Relaxed structures from a DFT study of interstitial H in amorphous In-Ga-Zn oxide (In:Ga:Zn = 2:1:2)

They can include metastable forms and reference structures, such as a clean host or a free molecule. Learned potentials proposed many of the starting structures, and made any amorphous part.

A periodic cell (Ga14HIn28O91Zn28, charge +1), relaxed in r2SCAN:
162
Lattice="12.7584 0 0 0 12.7584 0 0 0 12.7584" pbc="T T T"
In 7.229 12.26 0.007
O 3.154 8.342 0.105
Zn 4.378 10.096 0.136
Zn 4.578 6.903 0.191
Zn 11.258 2.997 0.27
In 0.675 5.632 0.309
In 8.604 5.505 0.391
Ga 0.496 11.802 0.407
O 8.966 0.507 0.567
Zn 10.146 10.586 0.596
O 10.798 8.584 0.664
In 6.277 3.027 0.973
O 9.623 3.829 1.103
O 6.038 11.001 1.096
In 7.292 9.182 1.187
O 1.704 2.723 1.38
Zn 12.602 8.927 1.431
O 11.659 11.655 1.37
O 8.221 7.189 1.526
O 1.795 12.548 1.522
O 0.912 7.202 1.682
O 4.469 3.391 1.869
O 4.098 6.455 1.931
O 11.436 1.894 1.992
O 3.651 10.137 2.047
O 12.425 4.773 2.092
In 3.265 1.587 2.207
In 9.19 1.85 2.197
In 2.756 8.135 2.234
O 9.018 9.988 2.238
Ga 11.447 0.167 2.65
O 7.2 2.164 2.551
Zn 0.27 2.989 2.624
In 9.872 8.051 2.627
Ga 2.255 11.212 2.648
Zn 10.557 4.427 2.75
O 1.03 9.876 2.743
Ga 4.673 4.985 2.836
O 4.535 0.157 3.073
O 6.533 5.123 3.083
O 6.269 8.739 3.092
In 5.336 10.852 3.094
Zn 12.539 6.545 3.237
Zn 7.116 6.928 3.232
O 11.725 8.487 3.395
O 9.788 0.243 3.54
Zn 8.75 11.312 3.525
O 10.523 6.118 3.583
Zn 6.162 1.036 3.759
O 9.436 3.226 3.898
O 6.972 11.944 3.986
O 12.601 12.414 3.997
O 3.08 2.017 4.328
Zn 7.516 3.885 4.265
O 3.111 8.047 4.267
In 12.297 10.269 4.283
O 8.588 7.707 4.403
O 2.568 11.498 4.435
O 3.869 4.922 4.476
O 12.568 2.653 4.566
O 0.703 6.182 4.913
Zn 2.711 6.343 5.019
O 10.27 10.696 5.005
Ga 3.187 0.338 5.09
O 6.257 2.499 5.096
Zn 6.156 8.58 5.118
O 4.958 10.168 5.121
Ga 0.148 0.955 5.272
Ga 9.724 6.343 5.275
Zn 0.393 4.334 5.467
In 2.93 9.695 5.457
In 4.255 3.259 5.646
O 8.287 5.221 5.642
Zn 9.309 9.124 5.65
Zn 9.786 12.492 5.615
In 10.379 2.918 5.712
O 0.761 9.516 5.832
In 6.365 11.515 6.017
O 4.715 0.186 6.123
Zn 12.723 7.552 6.09
O 7.492 9.693 6.143
O 1.644 0.579 6.225
O 11.276 4.736 6.16
O 10.673 7.706 6.223
O 11.281 0.883 6.317
O 8.076 0.029 6.507
O 1.924 3.748 6.576
Zn 7.261 2.041 6.689
O 2.548 6.675 6.941
O 5.732 7.528 6.936
O 5.628 4.235 7.144
O 8.939 2.796 7.164
In 7.075 5.76 7.245
Zn 1.859 1.959 7.601
O 3.09 9.659 7.62
O 3.855 2.258 7.672
Ga 2.078 5.107 7.801
O 8.464 7.366 7.899
In 0.885 9.904 7.905
Ga 4.791 0.554 7.957
Zn 11.526 4.896 8.035
O 12.752 8.004 8.036
In 7.102 8.948 8.081
O 5.809 11.501 8.147
Ga 11.648 0.366 8.152
In 3.885 7.651 8.158
Zn 10.764 7.989 8.255
O 6.463 1.352 8.432
O 12.187 11.381 8.406
O 0.25 1.532 8.583
Ga 4.718 3.63 8.624
In 7.985 12.379 8.586
O 8.485 10.384 8.731
O 0.575 5.11 8.824
O 3.534 5.001 8.942
O 10.004 0.562 9.013
Zn 9.452 2.64 8.976
O 10.576 6.237 9.149
O 3.467 12.717 9.12
O 7.487 5.304 9.331
In 4.107 10.703 9.289
O 11.086 3.569 9.398
O 5.287 8.858 9.401
Zn 0.589 6.907 9.535
Ga 8.778 6.587 9.666
O 2.571 7.413 9.887
O 1.406 10.083 9.898
O 10.892 8.955 10.111
O 5.307 3.294 10.308
In 12.719 2.617 10.36
O 7.818 8.093 10.41
In 6.763 1.831 10.53
In 12.293 10.867 10.523
In 9.101 9.939 10.617
O 8.672 2.518 10.722
Zn 10.94 4.999 10.731
Zn 3.215 5.737 10.707
O 7.692 12.611 10.686
Zn 6.336 4.885 10.795
O 1.948 2.31 10.879
Ga 6.049 8.007 10.891
In 2.673 0.227 11.065
O 5.112 6.406 11.118
In 9.759 0.686 11.295
O 3.816 11.119 11.344
In 1.763 8.735 11.445
O 10.502 11.412 11.414
O 9.636 6.234 11.519
O 0.222 7.141 11.486
O 0.714 12.461 11.469
O 11.493 1.652 11.72
Zn 11.092 7.774 11.696
O 12.3 4.277 11.922
O 2.535 4.888 12.285
O 6.097 1.342 12.483
H 4.631 1.392 12.538
Ga 2.469 3.048 12.478
O 8.276 10.338 12.451
O 6.833 4.643 12.637
O 5.792 8.555 12.605
O 0.446 10.001 12.568
O 3.612 1.445 12.689

A periodic cell (Ga14HIn28O91Zn28, charge +1), relaxed in HSE06:
162
Lattice="12.7584 0 0 0 12.7584 0 0 0 12.7584" pbc="T T T"
In 7.232 12.266 0.004
O 3.144 8.354 0.114
Zn 4.375 10.105 0.136
Zn 4.581 6.937 0.205
Zn 11.248 2.994 0.269
In 0.671 5.633 0.31
In 8.608 5.503 0.388
Ga 0.497 11.788 0.402
O 8.95 0.526 0.56
Zn 10.152 10.574 0.589
O 10.803 8.581 0.67
In 6.278 3.009 0.958
O 9.623 3.841 1.112
O 6.047 11.008 1.089
In 7.292 9.193 1.179
O 1.727 2.702 1.402
Zn 12.611 8.919 1.438
O 11.654 11.666 1.356
O 8.23 7.193 1.506
O 1.793 12.531 1.51
O 0.923 7.196 1.685
O 4.488 3.395 1.865
O 4.101 6.462 1.941
O 11.426 1.895 1.994
O 12.431 4.775 2.095
O 3.651 10.137 2.055
In 3.294 1.597 2.215
In 9.191 1.859 2.197
In 2.759 8.134 2.242
O 9.01 9.982 2.23
O 7.208 2.172 2.535
Ga 11.439 0.166 2.639
Zn 0.272 2.986 2.617
In 9.873 8.058 2.615
Ga 2.255 11.213 2.646
Zn 10.561 4.431 2.756
Ga 4.674 4.986 2.837
O 1.025 9.887 2.756
O 4.568 0.168 3.015
O 6.523 5.137 3.106
O 6.269 8.752 3.077
In 5.335 10.868 3.082
Zn 12.543 6.541 3.243
Zn 7.112 6.941 3.194
O 11.717 8.492 3.397
O 9.781 0.245 3.524
Zn 8.745 11.316 3.508
O 10.51 6.128 3.582
Zn 6.171 1.046 3.749
O 9.439 3.227 3.907
O 6.966 11.939 3.992
O 12.581 12.408 3.993
O 3.139 2.01 4.337
Zn 7.519 3.903 4.279
O 3.084 8.065 4.274
In 12.296 10.268 4.279
O 8.578 7.728 4.38
O 2.59 11.517 4.425
O 3.86 4.913 4.47
O 12.584 2.645 4.556
O 0.707 6.188 4.924
Zn 2.719 6.351 5.034
O 10.271 10.698 4.991
Ga 3.18 0.349 5.118
O 6.275 2.5 5.109
Zn 6.161 8.606 5.109
O 4.952 10.178 5.106
Ga 0.135 0.951 5.259
Ga 9.687 6.375 5.253
In 2.927 9.716 5.45
Zn 0.402 4.33 5.479
In 4.286 3.272 5.645
Zn 9.303 9.137 5.639
Zn 9.793 12.492 5.609
In 10.386 2.925 5.71
O 8.279 5.248 5.665
O 0.764 9.545 5.832
In 6.359 11.51 6.014
O 4.714 0.168 6.129
Zn 12.7 7.563 6.078
O 1.63 0.591 6.213
O 11.306 4.696 6.178
O 10.65 7.705 6.218
O 7.485 9.698 6.151
O 11.283 0.883 6.313
O 8.077 0 6.514
O 1.922 3.755 6.593
Zn 7.29 1.995 6.685
O 2.6 6.658 6.963
O 5.73 7.544 6.953
O 5.597 4.276 7.147
O 8.958 2.773 7.151
In 7.062 5.777 7.261
Zn 1.851 1.974 7.587
O 3.083 9.684 7.623
O 3.871 2.251 7.652
Ga 2.088 5.106 7.818
O 8.45 7.377 7.917
In 0.875 9.908 7.902
Ga 4.799 0.556 7.955
Zn 11.533 4.894 8.048
O 12.739 8.02 8.018
Ga 11.654 0.363 8.148
In 7.097 8.948 8.077
O 5.81 11.494 8.138
In 3.881 7.695 8.159
Zn 10.756 7.974 8.259
O 6.473 1.331 8.431
O 12.197 11.385 8.408
O 0.249 1.526 8.59
Ga 4.715 3.62 8.619
In 7.987 12.367 8.59
O 0.573 5.153 8.811
O 8.454 10.378 8.756
O 10.008 0.543 9.005
Zn 9.481 2.619 8.967
O 3.492 4.925 8.992
O 3.496 12.722 9.14
O 10.557 6.229 9.151
O 7.471 5.324 9.334
In 4.139 10.718 9.288
O 11.103 3.559 9.409
O 5.294 8.866 9.404
Zn 0.607 6.939 9.522
Ga 8.77 6.588 9.677
O 2.589 7.419 9.891
O 1.343 10.026 9.9
O 10.868 8.95 10.118
O 5.343 3.28 10.284
In 12.703 2.584 10.374
O 7.819 8.083 10.437
In 6.774 1.817 10.522
In 12.279 10.86 10.519
In 9.09 9.93 10.623
O 8.675 2.487 10.701
Zn 10.954 4.998 10.729
Zn 3.218 5.736 10.718
O 7.687 12.603 10.684
Zn 6.329 4.88 10.803
O 1.916 2.285 10.908
Ga 6.048 8.005 10.892
In 2.668 0.22 11.067
O 5.115 6.408 11.138
In 9.751 0.674 11.293
O 3.792 11.105 11.327
O 10.496 11.406 11.397
O 9.641 6.22 11.526
O 0.227 7.138 11.49
In 1.758 8.731 11.457
O 0.721 12.432 11.461
O 11.474 1.643 11.722
Zn 11.093 7.772 11.697
O 12.3 4.272 11.936
O 2.513 4.874 12.294
O 8.277 10.345 12.449
O 6.1 1.34 12.468
H 4.62 1.394 12.525
Ga 2.452 3.038 12.488
O 6.862 4.615 12.637
O 5.795 8.57 12.6
O 0.446 9.991 12.576
O 3.613 1.444 12.676

A periodic cell (Ga14In28O91Zn28), relaxed in r2SCAN:
161
Lattice="12.7584 0 0 0 12.7584 0 0 0 12.7584" pbc="T T T"
O 3.684 1.785 0.101
O 3.142 8.375 0.105
Zn 11.228 2.942 0.234
Zn 4.534 6.903 0.203
Zn 4.398 10.113 0.154
In 0.569 5.665 0.311
In 8.357 5.39 0.417
O 9.062 0.444 0.505
Ga 0.587 11.872 0.488
Zn 10.2 10.605 0.553
In 5.774 2.67 0.681
O 10.814 8.584 0.661
O 9.558 3.804 1.047
O 6.094 10.995 1.111
In 7.318 9.181 1.161
O 11.684 11.719 1.338
O 1.581 2.826 1.445
Zn 12.606 8.957 1.414
O 8.2 7.168 1.506
O 1.848 12.619 1.628
O 0.904 7.235 1.682
O 11.347 1.951 1.985
O 4.129 6.499 1.969
In 9.026 1.873 2.095
O 4.449 3.416 2.07
O 12.324 4.851 2.08
O 3.651 10.149 2.063
O 6.991 1.894 2.188
In 2.751 8.146 2.239
O 9.037 9.994 2.213
In 3.16 1.664 2.257
Ga 11.362 0.217 2.612
Zn 0.143 3.067 2.646
In 9.875 8.043 2.601
Zn 10.436 4.469 2.675
O 1.007 9.938 2.718
Ga 2.288 11.234 2.706
Ga 4.735 5.035 2.88
O 6.574 5.21 3.144
O 6.275 8.783 3.11
In 5.349 10.849 3.09
O 4.399 0.139 3.204
Zn 12.514 6.567 3.243
Zn 7.126 7.006 3.262
O 11.721 8.498 3.392
O 9.705 0.279 3.493
Zn 8.708 11.32 3.488
O 10.489 6.111 3.599
Zn 6.123 1.05 3.677
O 9.309 3.23 3.831
O 6.941 11.953 3.986
O 12.531 12.455 3.958
Zn 7.495 3.991 4.343
O 3.057 8.07 4.28
In 12.285 10.297 4.269
O 3.024 2.064 4.37
O 8.611 7.751 4.39
O 3.922 5.002 4.531
O 2.463 11.494 4.506
O 12.498 2.684 4.577
O 0.679 6.202 4.92
Ga 3.224 0.339 5.036
O 6.273 2.518 5.016
Zn 2.687 6.359 5.044
O 10.253 10.712 4.979
Zn 6.078 8.59 5.146
O 4.903 10.184 5.118
Ga 0.156 0.966 5.238
Ga 9.703 6.375 5.286
Zn 0.365 4.364 5.497
In 2.881 9.702 5.492
In 10.379 2.934 5.604
In 4.264 3.281 5.62
Zn 9.794 12.523 5.552
O 8.275 5.269 5.692
Zn 9.273 9.164 5.654
O 0.698 9.514 5.856
In 6.33 11.51 6.014
O 4.715 0.2 6.13
Zn 12.684 7.571 6.101
O 7.44 9.682 6.141
O 1.643 0.604 6.196
O 11.247 4.744 6.162
O 10.645 7.725 6.233
O 11.297 0.877 6.284
O 8.076 0.017 6.438
Zn 7.277 1.994 6.595
O 1.899 3.788 6.582
O 2.5 6.707 6.968
O 5.674 7.564 6.965
O 8.957 2.758 7.067
O 5.62 4.251 7.117
In 7.028 5.805 7.273
Zn 1.878 1.978 7.565
O 3.866 2.274 7.633
O 3.039 9.687 7.636
Ga 2.051 5.129 7.824
O 8.421 7.379 7.898
Ga 4.803 0.56 7.962
Zn 11.484 4.868 8.047
In 0.845 9.861 7.951
Ga 11.705 0.403 8.104
O 12.69 7.983 8.072
In 7.057 8.978 8.115
O 5.786 11.468 8.147
In 3.827 7.69 8.193
Zn 10.663 7.921 8.253
O 6.51 1.321 8.351
O 12.285 11.441 8.463
In 8.048 12.358 8.5
O 0.288 1.567 8.575
Ga 4.709 3.647 8.598
O 8.55 10.367 8.616
O 0.546 5.087 8.849
O 10.057 0.554 8.935
Zn 9.495 2.582 8.872
O 3.521 5.011 8.951
O 3.543 0.06 9.225
O 10.476 6.142 9.161
O 11.088 3.52 9.39
O 7.38 5.369 9.358
O 5.184 8.892 9.435
In 4.019 10.758 9.355
Zn 0.486 6.876 9.577
Ga 8.706 6.626 9.701
O 2.488 7.401 9.904
O 1.512 10.122 9.918
O 10.681 8.746 10.077
O 5.336 3.24 10.242
In 0.02 2.679 10.347
O 7.719 8.168 10.345
In 6.834 1.786 10.415
In 9.138 10.021 10.539
O 8.727 2.503 10.636
In 12.551 11.173 10.585
O 7.887 12.508 10.588
Zn 3.163 5.736 10.717
Zn 6.269 4.855 10.82
Zn 10.735 4.891 10.751
O 1.998 2.436 10.913
Ga 5.983 8.021 10.894
O 5.063 6.407 11.141
In 9.818 0.666 11.228
In 2.996 0.451 11.273
O 10.64 11.39 11.342
O 3.923 11.227 11.417
O 9.451 6.156 11.549
O 0.14 7.172 11.511
In 1.706 8.716 11.468
O 0.99 12.589 11.604
O 11.565 1.612 11.671
Zn 10.955 7.725 11.697
O 12.206 4.293 11.915
O 6.112 1.072 12.185
O 2.467 4.989 12.338
O 8.349 10.317 12.415
Ga 2.408 3.148 12.564
O 5.783 8.554 12.623
O 0.486 10.089 12.574
O 6.64 4.42 12.656
In 7.297 12.215 12.702

A periodic cell (Ga14HIn28O91Zn28, charge -1), relaxed in r2SCAN:
162
Lattice="12.7584 0 0 0 12.7584 0 0 0 12.7584" pbc="T T T"
O 3.675 1.744 0.09
O 3.158 8.347 0.134
Zn 4.409 10.086 0.144
Zn 11.223 2.956 0.241
Zn 4.578 6.9 0.233
In 0.611 5.643 0.325
In 8.401 5.39 0.392
Ga 0.559 11.819 0.427
O 9.054 0.446 0.516
In 5.778 2.672 0.645
Zn 10.191 10.597 0.583
O 10.809 8.576 0.693
O 9.572 3.799 1.074
O 6.087 11.002 1.085
In 7.328 9.166 1.153
O 11.688 11.697 1.342
Zn 12.612 8.921 1.428
O 1.577 2.803 1.454
O 8.213 7.145 1.515
O 1.851 12.572 1.55
O 0.919 7.209 1.709
O 11.348 1.95 1.99
O 4.148 6.501 1.99
In 9.025 1.878 2.108
O 4.46 3.402 2.056
O 12.318 4.85 2.095
O 3.661 10.146 2.057
In 3.164 1.653 2.24
O 6.989 1.899 2.158
O 9.041 9.986 2.234
In 2.761 8.14 2.257
Ga 11.379 0.213 2.598
In 9.879 8.031 2.631
Zn 0.138 3.067 2.65
Zn 10.423 4.475 2.705
O 1.023 9.914 2.713
Ga 2.287 11.225 2.68
Ga 4.725 5.021 2.881
O 6.299 8.79 3.051
In 5.362 10.886 3.052
O 4.403 0.155 3.201
O 6.553 5.197 3.195
Zn 12.513 6.562 3.263
Zn 7.132 6.984 3.253
O 11.73 8.485 3.432
O 9.728 0.28 3.491
Zn 8.714 11.332 3.48
O 10.482 6.101 3.649
Zn 6.12 1.098 3.653
O 9.278 3.234 3.861
O 6.958 12.017 3.939
O 12.575 12.475 3.93
O 3.059 8.068 4.294
In 12.349 10.299 4.27
O 3.024 2.051 4.37
Zn 7.485 4.03 4.438
O 8.612 7.737 4.399
O 3.849 4.984 4.495
O 2.478 11.478 4.488
O 12.47 2.697 4.591
Ga 3.213 0.326 5.03
O 6.259 2.51 5.049
O 0.664 6.232 4.955
Zn 6.205 8.649 5.044
O 10.342 10.718 4.962
Zn 2.687 6.376 5.092
O 4.963 10.236 5.057
Ga 0.152 0.973 5.23
Ga 9.675 6.35 5.346
Zn 0.294 4.408 5.501
In 2.982 9.701 5.509
Zn 9.832 12.498 5.541
In 10.373 2.904 5.612
In 4.24 3.303 5.606
Zn 9.362 9.166 5.637
O 8.194 5.316 5.786
O 0.773 9.524 5.854
O 7.577 9.805 6.013
In 6.374 11.561 5.965
O 11.152 4.773 6.144
Zn 12.67 7.608 6.116
O 4.674 0.128 6.175
O 1.636 0.601 6.194
O 11.308 0.865 6.285
O 10.619 7.725 6.301
O 8.129 0.027 6.437
Zn 7.301 1.96 6.601
O 1.817 3.806 6.561
O 5.737 7.739 6.713
O 2.57 6.652 7.019
O 8.961 2.746 7.08
O 5.503 4.292 7.115
In 6.872 5.911 7.342
Zn 1.797 2.04 7.514
O 3.796 2.305 7.596
O 3.145 9.66 7.663
Ga 1.977 5.119 7.846
Ga 4.714 0.698 7.923
In 0.948 9.884 7.936
Zn 11.385 4.945 8.029
O 8.282 7.442 7.983
In 7.029 9.133 7.974
Ga 11.712 0.362 8.11
O 12.731 8.034 8.062
O 6.023 11.196 8.091
In 3.985 7.606 8.207
O 6.471 1.224 8.304
Zn 10.746 8.052 8.331
O 12.29 11.403 8.428
In 8.113 12.266 8.485
O 0.253 1.582 8.557
Ga 4.619 3.693 8.611
O 8.711 10.287 8.619
H 5.186 6.332 8.725
O 0.422 5.177 8.78
O 10.066 0.541 8.938
Zn 9.478 2.6 8.893
O 3.172 4.638 9.149
O 3.663 0.005 9.236
O 10.489 6.274 9.178
In 4.215 10.736 9.337
O 11.06 3.571 9.39
O 7.536 5.233 9.359
O 5.324 8.918 9.491
Zn 0.547 6.923 9.57
Ga 8.705 6.616 9.687
O 2.531 7.37 9.927
O 1.45 10.048 9.93
O 5.375 3.235 10.19
O 10.908 8.92 10.168
In 12.74 2.652 10.345
In 6.805 1.723 10.359
O 8.691 2.441 10.63
O 7.863 8.064 10.59
In 9.129 9.948 10.586
In 12.406 10.93 10.556
O 7.854 12.461 10.559
Zn 10.828 4.943 10.749
Zn 3.225 5.73 10.739
Zn 6.339 4.83 10.784
O 1.936 2.322 10.95
Ga 6.061 7.97 10.905
In 9.8 0.648 11.229
O 5.124 6.361 11.213
In 2.908 0.359 11.272
O 3.89 11.173 11.398
O 10.581 11.396 11.391
O 0.173 7.14 11.529
In 1.752 8.691 11.475
O 0.898 12.468 11.511
O 9.584 6.147 11.606
O 11.526 1.627 11.678
Zn 11.007 7.711 11.729
O 12.262 4.265 11.92
O 6.112 1.067 12.163
O 2.492 4.941 12.359
O 8.34 10.323 12.442
Ga 2.396 3.104 12.551
O 6.697 4.397 12.636
O 5.79 8.554 12.619
O 0.474 10.013 12.59
In 7.297 12.221 12.697

A periodic cell (Ga14HIn28O91Zn28, charge -1), relaxed in HSE06:
162
Lattice="12.7584 0 0 0 12.7584 0 0 0 12.7584" pbc="T T T"
O 3.679 1.729 0.082
O 3.142 8.373 0.145
Zn 4.4 10.104 0.142
Zn 11.216 2.944 0.235
Zn 4.57 6.943 0.246
In 0.608 5.634 0.325
In 8.418 5.39 0.379
Ga 0.571 11.805 0.445
O 9.036 0.46 0.507
Zn 10.194 10.587 0.574
In 5.813 2.688 0.659
O 10.805 8.575 0.697
O 9.57 3.802 1.076
In 7.321 9.179 1.143
O 6.093 11.015 1.086
O 11.685 11.705 1.334
Zn 12.611 8.916 1.439
O 1.602 2.775 1.471
O 8.215 7.146 1.492
O 1.852 12.559 1.567
O 0.923 7.205 1.706
O 11.345 1.943 1.988
O 4.467 3.412 2.028
O 4.133 6.508 1.995
In 9.032 1.881 2.105
O 12.333 4.842 2.095
O 3.662 10.148 2.069
In 3.197 1.647 2.234
O 7.005 1.925 2.179
O 9.027 9.981 2.222
In 2.754 8.144 2.266
Ga 11.374 0.207 2.595
Zn 0.147 3.053 2.64
In 9.872 8.039 2.618
Zn 10.438 4.472 2.701
O 1.02 9.924 2.73
Ga 2.292 11.222 2.698
Ga 4.711 5.024 2.878
O 6.301 8.796 3.043
In 5.363 10.883 3.052
O 4.417 0.152 3.186
O 6.531 5.204 3.212
Zn 7.132 6.987 3.217
Zn 12.512 6.565 3.261
O 11.717 8.496 3.421
O 9.724 0.279 3.482
Zn 8.713 11.332 3.469
O 10.475 6.111 3.629
Zn 6.132 1.093 3.657
O 9.292 3.236 3.859
O 6.953 12.004 3.949
O 12.556 12.464 3.934
O 3.036 8.087 4.301
In 12.344 10.293 4.275
O 3.09 2.054 4.367
Zn 7.492 4.038 4.435
O 8.608 7.74 4.378
O 3.836 4.975 4.489
O 2.499 11.486 4.498
O 12.469 2.687 4.586
O 10.336 10.716 4.95
Ga 3.228 0.336 5.036
O 0.662 6.241 4.955
Zn 6.207 8.659 5.05
O 6.279 2.509 5.064
Zn 2.691 6.384 5.1
O 4.96 10.234 5.056
Ga 0.143 0.966 5.222
Ga 9.667 6.362 5.321
Zn 0.294 4.411 5.498
In 2.979 9.711 5.519
Zn 9.837 12.494 5.546
In 10.383 2.912 5.598
In 4.28 3.314 5.598
Zn 9.355 9.164 5.622
O 8.2 5.33 5.788
O 0.769 9.548 5.862
O 7.573 9.802 6.025
In 6.371 11.55 5.968
O 11.163 4.756 6.139
Zn 12.663 7.617 6.114
O 4.682 0.12 6.182
O 1.64 0.628 6.167
O 11.316 0.856 6.287
O 10.607 7.717 6.286
O 8.127 -0.001 6.451
Zn 7.327 1.93 6.607
O 1.798 3.818 6.575
O 5.746 7.736 6.73
O 2.583 6.656 7.029
O 8.989 2.722 7.062
O 5.49 4.335 7.111
In 6.884 5.925 7.341
Zn 1.794 2.053 7.498
O 3.814 2.32 7.574
O 3.132 9.67 7.674
Ga 1.978 5.128 7.85
Ga 4.718 0.716 7.919
In 0.938 9.882 7.946
Zn 11.394 4.936 8.026
O 8.28 7.457 8
In 7.025 9.13 7.975
Ga 11.72 0.359 8.111
O 12.71 8.05 8.053
O 6.024 11.187 8.086
In 3.98 7.612 8.221
O 6.476 1.216 8.312
Zn 10.726 8.024 8.328
O 12.311 11.412 8.444
In 8.105 12.259 8.497
O 0.264 1.568 8.567
Ga 4.618 3.71 8.598
O 8.676 10.29 8.65
O 0.422 5.216 8.763
H 5.152 6.342 8.765
O 10.069 0.52 8.932
Zn 9.517 2.574 8.88
O 3.679 0.011 9.233
O 3.161 4.624 9.152
O 10.465 6.245 9.167
In 4.247 10.753 9.328
O 11.092 3.553 9.383
O 7.505 5.26 9.352
O 5.327 8.928 9.492
Zn 0.55 6.948 9.562
Ga 8.697 6.613 9.697
O 2.524 7.373 9.944
O 1.387 10 9.947
O 5.39 3.238 10.159
O 10.86 8.88 10.169
In 6.813 1.738 10.359
In 12.736 2.617 10.359
O 8.7 2.423 10.603
O 7.852 8.044 10.613
In 9.121 9.923 10.593
In 12.414 10.958 10.57
O 7.841 12.477 10.56
Zn 10.85 4.937 10.733
Zn 3.217 5.722 10.74
Zn 6.316 4.841 10.784
Ga 6.049 7.969 10.903
O 1.921 2.303 10.97
In 9.786 0.634 11.224
O 5.111 6.369 11.234
In 2.911 0.359 11.267
O 3.897 11.186 11.378
O 10.577 11.383 11.371
O 0.166 7.127 11.54
In 1.729 8.675 11.494
O 0.916 12.452 11.53
O 9.591 6.127 11.601
O 11.505 1.611 11.669
Zn 10.999 7.701 11.736
O 12.262 4.25 11.927
O 6.145 1.102 12.173
O 2.47 4.922 12.36
O 8.332 10.333 12.433
Ga 2.399 3.087 12.562
O 6.727 4.393 12.625
O 5.786 8.574 12.613
O 0.473 10.01 12.605
In 7.292 12.228 12.689

A periodic cell (Ga14HIn28O91Zn28, charge +1), relaxed in r2SCAN:
162
Lattice="12.7584 0 0 0 12.7584 0 0 0 12.7584" pbc="T T T"
O 3.686 1.847 0.066
O 3.193 8.382 0.089
In 7.42 12.238 0.056
Zn 11.253 2.928 0.23
Zn 4.554 6.839 0.201
Zn 4.475 9.994 0.247
In 0.543 5.696 0.315
In 8.336 5.365 0.44
O 9.176 0.479 0.493
Ga 0.651 11.864 0.512
In 5.774 2.562 0.619
Zn 10.272 10.581 0.558
O 10.864 8.574 0.679
O 9.572 3.796 1.053
O 6.143 10.966 1.114
In 7.384 9.155 1.172
O 11.738 11.723 1.327
Zn 12.645 8.961 1.423
O 1.624 2.844 1.495
O 8.249 7.147 1.527
O 1.916 12.616 1.634
O 0.938 7.247 1.682
O 7.011 1.628 2.028
O 11.385 1.958 1.985
O 4.155 6.449 1.965
In 9.05 1.88 2.11
O 4.546 3.343 2.097
O 12.344 4.864 2.087
O 3.69 10.107 2.102
In 2.793 8.102 2.246
O 9.087 9.984 2.233
In 3.19 1.653 2.277
Ga 11.39 0.219 2.601
In 9.919 8.033 2.631
Zn 0.156 3.083 2.665
Zn 10.448 4.484 2.668
O 1.029 9.964 2.698
Ga 2.342 11.229 2.72
Ga 4.787 4.991 2.876
O 6.628 5.188 3.124
O 6.314 8.759 3.118
In 5.402 10.822 3.106
O 4.417 0.108 3.205
Zn 12.55 6.568 3.262
Zn 7.173 6.988 3.281
O 11.768 8.491 3.411
O 9.738 0.274 3.49
Zn 8.748 11.302 3.518
Zn 6.154 1.022 3.648
O 10.524 6.104 3.623
O 9.317 3.226 3.827
O 6.976 11.93 4.005
O 12.558 12.457 3.951
O 3.079 8.021 4.283
In 12.319 10.3 4.276
O 3.049 2.042 4.389
Zn 7.528 4.011 4.382
O 8.649 7.739 4.415
O 3.973 4.974 4.53
O 2.48 11.476 4.522
O 12.506 2.683 4.598
O 0.704 6.196 4.94
Ga 3.249 0.315 5.05
O 6.317 2.495 4.974
O 10.282 10.702 4.993
Zn 2.717 6.311 5.06
O 4.926 10.159 5.123
Ga 0.182 0.957 5.238
Zn 6.112 8.575 5.159
Ga 9.747 6.362 5.317
Zn 0.371 4.367 5.514
In 2.902 9.666 5.468
In 10.405 2.923 5.597
In 4.311 3.249 5.616
Zn 9.838 12.518 5.558
O 8.298 5.268 5.714
Zn 9.296 9.157 5.677
O 0.721 9.506 5.867
In 6.349 11.487 6.033
O 4.748 0.196 6.132
Zn 12.71 7.58 6.114
O 1.663 0.585 6.207
O 11.239 4.756 6.162
O 7.455 9.662 6.163
O 11.343 0.856 6.304
O 10.68 7.724 6.261
O 8.106 12.751 6.433
Zn 7.298 1.954 6.568
O 1.913 3.779 6.584
O 8.974 2.724 7.047
O 2.513 6.67 6.983
O 5.692 7.548 7.007
O 5.658 4.208 7.121
In 7.046 5.792 7.292
Zn 1.894 1.988 7.537
O 3.89 2.238 7.649
O 3.058 9.642 7.599
Ga 2.062 5.099 7.847
O 8.445 7.369 7.901
Ga 4.835 0.529 7.971
Zn 11.447 4.904 8.045
In 0.908 9.846 7.969
Ga 11.778 0.403 8.119
O 12.721 7.997 8.11
In 7.075 8.966 8.142
In 3.843 7.653 8.201
O 5.728 11.443 8.157
O 6.553 1.272 8.347
Zn 10.679 7.956 8.272
O 12.39 11.444 8.506
In 8.143 12.372 8.493
O 0.339 1.585 8.607
Ga 4.738 3.614 8.603
O 8.573 10.37 8.599
O 10.121 0.55 8.931
Zn 9.48 2.573 8.86
O 0.544 5.029 8.871
O 3.543 4.972 8.962
O 10.509 6.183 9.197
O 3.59 0.051 9.295
In 3.968 10.726 9.303
O 11.034 3.557 9.378
O 7.404 5.368 9.371
O 5.132 8.893 9.485
Zn 0.464 6.829 9.586
Ga 8.713 6.651 9.708
O 2.478 7.358 9.901
O 1.737 10.176 9.936
O 10.66 8.766 10.09
O 5.367 3.179 10.245
In 0.013 2.812 10.297
O 7.698 8.202 10.31
In 6.853 1.701 10.417
In 9.153 10.094 10.541
O 8.726 2.458 10.628
In 12.644 11.178 10.605
O 7.978 12.447 10.601
Zn 3.184 5.707 10.717
Zn 6.306 4.803 10.817
Zn 10.681 4.9 10.771
O 1.977 2.594 10.935
Ga 5.984 7.998 10.901
O 5.091 6.367 11.144
In 2.91 0.68 11.181
In 9.9 0.665 11.211
O 10.721 11.395 11.341
O 0.133 7.188 11.508
In 1.726 8.666 11.459
O 4.17 11.32 11.511
O 11.632 1.654 11.626
O 9.407 6.169 11.562
H 4.944 11.908 11.615
O 1.068 12.594 11.626
Zn 10.939 7.744 11.699
O 12.179 4.335 11.918
O 6.025 0.877 12.114
O 2.478 5.062 12.383
O 0.54 10.095 12.536
O 8.42 10.319 12.45
Ga 2.412 3.234 12.626
O 6.663 4.322 12.647
O 5.841 8.491 12.651
